Relaxed structures from a DFT study of the etch step (*Si)2(*SiCl)Si• + COF2(g) → (*Si)2(*SiCl)SiF + COF(g) (the dangling bond taking F from COF2) on Si(100)-(2×1), with one Cl on each dimer atom

They can include metastable forms, forms that only their symmetry keeps from distorting, and reference structures, such as a clean host or a free molecule. Many lattices were held, and may come from another functional. Learned potentials proposed many of the starting structures, and made any amorphous part.

A slab (1 C, 7 Cl, 2 F, 16 H, 1 O and 56 Si atoms, net moment 1 μB), relaxed in r2SCAN+rVV10 with the first 32 atoms held:
83
Lattice="10.8715 0 0 0 10.8715 0 0 0 27.5" pbc="T T F"
H 0.805 0.805 6.004
H 6.24 0.804 6
H 1.913 1.913 6.004
H 7.35 1.914 6
H 3.523 3.523 6.004
H 8.958 3.522 6
H 4.63 4.63 6.004
H 10.068 4.632 6
H 0.804 6.24 6
H 6.241 6.241 6.004
H 1.914 7.35 6
H 7.348 7.348 6.004
H 3.522 8.958 6
H 8.959 8.959 6.004
H 4.632 10.068 6
H 10.066 10.066 6.004
Si 0 0 6.927
Si 5.436 0 6.927
Si 2.718 2.718 6.927
Si 8.154 2.718 6.927
Si 0 5.436 6.927
Si 5.436 5.436 6.927
Si 2.718 8.154 6.927
Si 8.154 8.154 6.927
Si 4.077 1.359 8.286
Si 9.513 1.359 8.286
Si 1.359 4.077 8.286
Si 6.795 4.077 8.286
Si 4.077 6.795 8.286
Si 9.513 6.795 8.286
Si 1.359 9.513 8.286
Si 6.795 9.513 8.286
Si 8.131 0.023 9.641
Si 5.456 2.699 9.642
Si 10.851 2.738 9.64
Si 8.178 5.412 9.64
Si 2.695 5.458 9.641
Si 0.021 8.133 9.641
Si 5.415 8.174 9.639
Si 2.742 10.846 9.64
Si 1.358 1.355 10.914
Si 4.075 4.08 10.92
Si 6.798 6.796 10.915
Si 9.512 9.514 10.919
Si 6.794 1.361 11.074
Si 9.514 4.073 11.074
Si 1.358 6.796 11.073
Si 4.079 9.51 11.074
Si 10.87 0.004 12.239
Si 2.715 2.717 12.233
Si 5.434 5.441 12.237
Si 8.154 8.155 12.237
Si 5.436 0 12.47
Si 8.153 2.718 12.473
Si -0.001 5.436 12.468
Si 2.716 8.153 12.469
Si 9.577 1.293 13.726
Si 4.003 1.422 13.711
Si 1.423 4.012 13.714
Si 6.728 4.15 13.713
Si 4.137 6.73 13.722
Si 9.443 6.858 13.717
Si 6.865 9.45 13.719
Si 1.293 9.581 13.715
Si 2.209 0.506 14.93
Si 0.503 2.221 14.93
Si 4.929 3.221 14.913
Si 3.231 4.917 14.896
Si 7.642 5.944 14.931
Si 5.935 7.658 14.925
Si 10.375 8.649 14.924
Si 8.665 10.362 14.936
Cl 5.491 2.633 16.816
Cl 0.021 8.122 16.847
Cl 2.703 0.019 16.866
Cl 0.043 2.754 16.864
Cl 8.115 5.444 16.871
Cl 5.43 8.17 16.855
Cl 8.188 10.848 16.877
F 4.209 5.392 18.18
C 4.446 4.505 19.132
F 5.706 4.636 19.487
O 3.667 3.755 19.584

A slab (1 C, 7 Cl, 2 F, 16 H, 1 O and 56 Si atoms, net moment 1 μB), relaxed in r2SCAN+rVV10 with the first 32 atoms held:
83
Lattice="10.8715 0 0 0 10.8715 0 0 0 27.5" pbc="T T F"
H 0.805 0.805 6.004
H 6.24 0.804 6
H 1.913 1.913 6.004
H 7.35 1.914 6
H 3.523 3.523 6.004
H 8.958 3.522 6
H 4.63 4.63 6.004
H 10.068 4.632 6
H 0.804 6.24 6
H 6.241 6.241 6.004
H 1.914 7.35 6
H 7.348 7.348 6.004
H 3.522 8.958 6
H 8.959 8.959 6.004
H 4.632 10.068 6
H 10.066 10.066 6.004
Si 0 0 6.927
Si 5.436 0 6.927
Si 2.718 2.718 6.927
Si 8.154 2.718 6.927
Si 0 5.436 6.927
Si 5.436 5.436 6.927
Si 2.718 8.154 6.927
Si 8.154 8.154 6.927
Si 4.077 1.359 8.286
Si 9.513 1.359 8.286
Si 1.359 4.077 8.286
Si 6.795 4.077 8.286
Si 4.077 6.795 8.286
Si 9.513 6.795 8.286
Si 1.359 9.513 8.286
Si 6.795 9.513 8.286
Si 8.132 0.021 9.64
Si 5.46 2.693 9.641
Si 10.85 2.74 9.64
Si 8.175 5.413 9.641
Si 2.697 5.457 9.64
Si 0.021 8.132 9.641
Si 5.414 8.175 9.64
Si 2.74 10.851 9.641
Si 1.359 1.36 10.92
Si 4.077 4.073 10.915
Si 6.792 6.794 10.918
Si 9.51 9.513 10.919
Si 6.797 1.356 11.076
Si 9.511 4.074 11.073
Si 1.359 6.793 11.071
Si 4.08 9.514 11.072
Si -0.001 0 12.238
Si 2.722 2.717 12.239
Si 5.436 5.428 12.236
Si 8.15 8.153 12.238
Si 8.158 2.711 12.472
Si -0.001 5.433 12.464
Si 2.72 8.154 12.461
Si 5.44 10.867 12.474
Si 9.582 1.289 13.728
Si 4.015 1.421 13.72
Si 1.421 4.009 13.714
Si 6.731 4.135 13.716
Si 4.143 6.73 13.712
Si 9.446 6.857 13.71
Si 6.862 9.441 13.73
Si 1.295 9.575 13.71
Si 2.216 0.496 14.926
Si 0.512 2.212 14.935
Si 4.934 3.219 14.931
Si 3.225 4.928 14.912
Si 7.657 5.928 14.928
Si 5.942 7.635 14.932
Si 10.377 8.645 14.925
Si 8.665 10.359 14.937
F 2.834 5.323 16.421
Cl 0.027 8.11 16.841
Cl 0.066 2.742 16.868
Cl 5.406 2.751 16.878
Cl 8.173 5.422 16.851
Cl 5.417 8.088 16.87
Cl 2.71 10.86 16.857
Cl 8.173 10.856 16.871
C 1.863 5.958 18.948
O 0.984 5.204 19.115
F 3.142 5.802 19.276

A slab (1 C, 7 Cl, 2 F, 16 H, 1 O and 56 Si atoms, net moment 1 μB), relaxed in r2SCAN+rVV10 with the first 32 atoms held:
83
Lattice="10.8715 0 0 0 10.8715 0 0 0 27.5" pbc="T T F"
H 0.805 0.805 6.004
H 6.24 0.804 6
H 1.913 1.913 6.004
H 7.35 1.914 6
H 3.523 3.523 6.004
H 8.958 3.522 6
H 4.63 4.63 6.004
H 10.068 4.632 6
H 0.804 6.24 6
H 6.241 6.241 6.004
H 1.914 7.35 6
H 7.348 7.348 6.004
H 3.522 8.958 6
H 8.959 8.959 6.004
H 4.632 10.068 6
H 10.066 10.066 6.004
Si 0 0 6.927
Si 5.436 0 6.927
Si 2.718 2.718 6.927
Si 8.154 2.718 6.927
Si 0 5.436 6.927
Si 5.436 5.436 6.927
Si 2.718 8.154 6.927
Si 8.154 8.154 6.927
Si 4.077 1.359 8.286
Si 9.513 1.359 8.286
Si 1.359 4.077 8.286
Si 6.795 4.077 8.286
Si 4.077 6.795 8.286
Si 9.513 6.795 8.286
Si 1.359 9.513 8.286
Si 6.795 9.513 8.286
Si 8.129 0.024 9.641
Si 5.455 2.699 9.643
Si 10.851 2.738 9.64
Si 8.178 5.413 9.639
Si 2.696 5.458 9.641
Si 0.019 8.134 9.641
Si 5.416 8.175 9.64
Si 2.742 10.847 9.639
Si 1.36 1.354 10.913
Si 4.074 4.079 10.923
Si 6.799 6.795 10.914
Si 9.509 9.515 10.919
Si 6.792 1.361 11.076
Si 9.512 4.074 11.073
Si 1.357 6.797 11.071
Si 4.08 9.513 11.073
Si 10.87 0.002 12.236
Si 2.714 2.716 12.236
Si 5.437 5.44 12.236
Si 8.149 8.157 12.238
Si 5.434 0.002 12.475
Si 8.15 2.721 12.472
Si 10.868 5.439 12.464
Si 2.717 8.156 12.464
Si 9.574 1.292 13.72
Si 4.007 1.428 13.719
Si 1.424 4.019 13.71
Si 6.725 4.147 13.719
Si 4.139 6.733 13.711
Si 9.442 6.861 13.713
Si 6.86 9.45 13.727
Si 1.292 9.58 13.714
Si 2.209 0.506 14.927
Si 0.505 2.221 14.914
Si 4.922 3.232 14.926
Si 3.233 4.925 14.879
Si 7.646 5.943 14.928
Si 5.932 7.649 14.928
Si 10.375 8.648 14.925
Si 8.666 10.362 14.935
Cl 0.024 8.115 16.845
Cl 2.691 0.016 16.869
Cl 0.019 2.746 16.858
Cl 5.441 2.706 16.852
Cl 8.143 5.452 16.866
Cl 5.409 8.113 16.865
Cl 8.186 10.859 16.874
O 2.459 5.435 17.896
C 1.996 4.674 18.665
F 2.518 3.525 19.028
F 0.867 4.833 19.322

A slab (1 C, 7 Cl, 2 F, 16 H, 1 O and 56 Si atoms, net moment 1 μB), relaxed in r2SCAN+rVV10 with the first 32 atoms held:
83
Lattice="10.8715 0 0 0 10.8715 0 0 0 27.5" pbc="T T F"
H 0.805 0.805 6.004
H 6.24 0.804 6
H 1.913 1.913 6.004
H 7.35 1.914 6
H 3.523 3.523 6.004
H 8.958 3.522 6
H 4.63 4.63 6.004
H 10.068 4.632 6
H 0.804 6.24 6
H 6.241 6.241 6.004
H 1.914 7.35 6
H 7.348 7.348 6.004
H 3.522 8.958 6
H 8.959 8.959 6.004
H 4.632 10.068 6
H 10.066 10.066 6.004
Si 0 0 6.927
Si 5.436 0 6.927
Si 2.718 2.718 6.927
Si 8.154 2.718 6.927
Si 0 5.436 6.927
Si 5.436 5.436 6.927
Si 2.718 8.154 6.927
Si 8.154 8.154 6.927
Si 4.077 1.359 8.286
Si 9.513 1.359 8.286
Si 1.359 4.077 8.286
Si 6.795 4.077 8.286
Si 4.077 6.795 8.286
Si 9.513 6.795 8.286
Si 1.359 9.513 8.286
Si 6.795 9.513 8.286
Si 8.13 0.023 9.641
Si 5.454 2.698 9.643
Si 10.851 2.738 9.64
Si 8.179 5.413 9.64
Si 2.696 5.457 9.641
Si 0.021 8.132 9.641
Si 5.416 8.175 9.639
Si 2.742 10.848 9.641
Si 1.359 1.357 10.916
Si 4.072 4.078 10.923
Si 6.798 6.796 10.914
Si 9.51 9.512 10.917
Si 6.792 1.36 11.074
Si 9.516 4.074 11.074
Si 1.359 6.795 11.073
Si 4.081 9.512 11.075
Si 10.87 -0.001 12.234
Si 2.712 2.718 12.243
Si 5.436 5.439 12.234
Si 8.15 8.156 12.238
Si 5.435 0.002 12.475
Si 8.151 2.719 12.469
Si 0.002 5.435 12.47
Si 2.72 8.151 12.466
Si 9.574 1.289 13.715
Si 4.009 1.429 13.72
Si 1.429 4.02 13.729
Si 6.726 4.146 13.712
Si 4.14 6.725 13.717
Si 9.445 6.86 13.711
Si 6.86 9.448 13.726
Si 1.296 9.579 13.71
Si 2.213 0.503 14.927
Si 0.502 2.211 14.915
Si 4.938 3.221 14.935
Si 3.241 4.921 14.911
Si 7.651 5.94 14.924
Si 5.935 7.645 14.927
Si 10.376 8.652 14.917
Si 8.665 10.36 14.934
Cl 5.525 2.655 16.823
Cl 0.026 8.135 16.843
Cl 2.691 0.015 16.869
Cl 10.845 2.684 16.86
Cl 8.159 5.44 16.857
Cl 5.411 8.111 16.865
Cl 8.189 10.834 16.879
O 2.897 4.264 18.121
F 1.04 5.446 18.416
C 1.885 4.473 18.681
F 1.404 3.785 19.693

A slab (1 C, 7 Cl, 2 F, 16 H, 1 O and 56 Si atoms, net moment 1 μB), relaxed in r2SCAN+rVV10 with the first 32 atoms held:
83
Lattice="10.8715 0 0 0 10.8715 0 0 0 27.5" pbc="T T F"
H 0.805 0.805 6.004
H 6.24 0.804 6
H 1.913 1.913 6.004
H 7.35 1.914 6
H 3.523 3.523 6.004
H 8.958 3.522 6
H 4.63 4.63 6.004
H 10.068 4.632 6
H 0.804 6.24 6
H 6.241 6.241 6.004
H 1.914 7.35 6
H 7.348 7.348 6.004
H 3.522 8.958 6
H 8.959 8.959 6.004
H 4.632 10.068 6
H 10.066 10.066 6.004
Si 0 0 6.927
Si 5.436 0 6.927
Si 2.718 2.718 6.927
Si 8.154 2.718 6.927
Si 0 5.436 6.927
Si 5.436 5.436 6.927
Si 2.718 8.154 6.927
Si 8.154 8.154 6.927
Si 4.077 1.359 8.286
Si 9.513 1.359 8.286
Si 1.359 4.077 8.286
Si 6.795 4.077 8.286
Si 4.077 6.795 8.286
Si 9.513 6.795 8.286
Si 1.359 9.513 8.286
Si 6.795 9.513 8.286
Si 8.13 0.024 9.641
Si 5.456 2.698 9.642
Si 10.85 2.738 9.64
Si 8.178 5.413 9.64
Si 2.696 5.458 9.641
Si 0.02 8.134 9.641
Si 5.415 8.175 9.64
Si 2.741 10.847 9.639
Si 1.358 1.355 10.915
Si 4.074 4.078 10.921
Si 6.798 6.795 10.915
Si 9.51 9.514 10.919
Si 6.793 1.36 11.076
Si 9.512 4.074 11.074
Si 1.357 6.795 11.071
Si 4.08 9.513 11.073
Si 10.868 0.003 12.238
Si 2.715 2.715 12.236
Si 5.436 5.438 12.237
Si 8.149 8.156 12.238
Si 5.434 0.001 12.474
Si 8.151 2.719 12.473
Si 10.87 5.437 12.466
Si 2.717 8.155 12.464
Si 9.577 1.296 13.724
Si 4.006 1.425 13.72
Si 1.421 4.013 13.712
Si 6.725 4.145 13.719
Si 4.139 6.732 13.714
Si 9.442 6.858 13.713
Si 6.859 9.448 13.724
Si 1.294 9.58 13.712
Si 2.209 0.503 14.93
Si 0.504 2.221 14.93
Si 4.924 3.226 14.929
Si 3.231 4.921 14.881
Si 7.647 5.94 14.93
Si 5.935 7.648 14.927
Si 10.369 8.654 14.916
Si 8.66 10.367 14.932
Cl 5.441 2.7 16.853
Cl 0.046 2.754 16.865
Cl 8.14 5.445 16.864
Cl 5.419 8.119 16.865
Cl 10.856 8.133 16.855
Cl 2.694 10.864 16.864
Cl 8.178 10.857 16.87
F 2.701 6.192 18.048
C 2.111 6.934 18.968
F 2.727 8.098 18.993
O 1.205 6.611 19.639
